Relaxed structures from a DFT study of gaseous BCl3(py); name: trichloro(pyridine)boron

They can include metastable forms and fragments. An ion may have rearranged or come apart. Learned potentials proposed many of the starting structures.

The neutral form of BCl3(py) (1 B, 5 C, 3 Cl, 5 H and 1 N atoms, singlet), relaxed in ωB97X-D3(BJ):
15
pbc="F F F"
B 0.122 -0.588 2.155
Cl 1.165 -2.069 2.391
Cl -1.616 -0.901 2.654
Cl 0.831 0.88 2.998
C -0.677 0.872 0.245
C -0.794 1.29 -1.069
C -0.126 0.578 -2.067
C 0.636 -0.53 -1.708
C 0.709 -0.893 -0.368
N 0.063 -0.201 0.578
H -1.17 1.38 1.073
H -1.403 2.165 -1.301
H -0.201 0.886 -3.113
H 1.176 -1.119 -2.451
H 1.285 -1.748 -0.017

The cation of BCl3(py) (1 B, 5 C, 3 Cl, 5 H and 1 N atoms, charge +1, doublet), relaxed in ωB97X-D3(BJ):
15
pbc="F F F"
B 0.199 -0.669 2.044
Cl 1.189 -2.084 2.358
Cl -1.488 -0.677 2.894
Cl 0.544 0.804 3.175
C -0.666 0.86 0.235
C -0.792 1.287 -1.071
C -0.131 0.583 -2.083
C 0.636 -0.53 -1.744
C 0.726 -0.91 -0.415
N 0.083 -0.224 0.556
H -1.16 1.374 1.059
H -1.404 2.164 -1.291
H -0.216 0.902 -3.126
H 1.169 -1.11 -2.5
H 1.31 -1.77 -0.092

The anion of BCl3(py) (1 B, 5 C, 3 Cl, 5 H and 1 N atoms, charge -1, doublet), relaxed in ωB97X-D3(BJ):
15
pbc="F F F"
B 0.45 1.816 1.107
Cl 2.176 1.664 1.849
Cl 0.378 3.373 0.092
Cl -0.774 1.976 2.532
C 0.168 -0.662 0.928
C -0.107 -1.831 0.276
C -0.451 -1.843 -1.106
C -0.489 -0.57 -1.748
C -0.208 0.581 -1.062
N 0.129 0.58 0.287
H 0.433 -0.629 1.983
H -0.054 -2.763 0.848
H -0.672 -2.768 -1.641
H -0.745 -0.484 -2.808
H -0.233 1.559 -1.536

The neutral form of BCl2(py) (1 B, 5 C, 2 Cl, 5 H and 1 N atoms, doublet), relaxed in ωB97X-D3(BJ):
14
pbc="F F F"
B 1.19 0.942 -1.692
Cl 0.457 2.111 -2.785
Cl 2.88 0.53 -1.964
C -0.909 0.678 -0.41
C -1.628 0.114 0.606
C -1.045 -0.827 1.486
C 0.312 -1.154 1.265
C 1.025 -0.586 0.247
N 0.446 0.353 -0.635
H -1.334 1.402 -1.099
H -2.673 0.412 0.719
H -1.616 -1.279 2.298
H 0.826 -1.873 1.907
H 2.068 -0.822 0.056

The cation of BCl2(py) (1 B, 5 C, 2 Cl, 5 H and 1 N atoms, charge +1, singlet), relaxed in ωB97X-D3(BJ):
14
pbc="F F F"
B 0.977 0.124 -2.103
Cl -0.001 0.528 -3.453
Cl 2.656 -0.194 -2.262
C -0.986 0.323 -0.569
C -1.592 0.259 0.669
C -0.829 -0.104 1.783
C 0.529 -0.392 1.617
C 1.085 -0.311 0.356
N 0.336 0.042 -0.724
H -1.53 0.599 -1.471
H -2.654 0.492 0.756
H -1.289 -0.162 2.773
H 1.16 -0.679 2.46
H 2.136 -0.524 0.167

The anion of BCl2(py) (1 B, 5 C, 2 Cl, 5 H and 1 N atoms, charge -1, singlet), relaxed in ωB97X-D3(BJ):
14
pbc="F F F"
B 1.23 1.093 -1.514
Cl 0.549 2.401 -2.545
Cl 2.998 0.811 -1.697
C -0.986 0.469 -0.572
C -1.604 0.126 0.599
C -0.936 -0.571 1.641
C 0.318 -1.122 1.26
C 0.946 -0.785 0.093
N 0.448 0.323 -0.692
H -1.49 0.942 -1.414
H -2.676 0.348 0.681
H -1.456 -0.893 2.546
H 0.788 -1.903 1.872
H 1.872 -1.239 -0.257
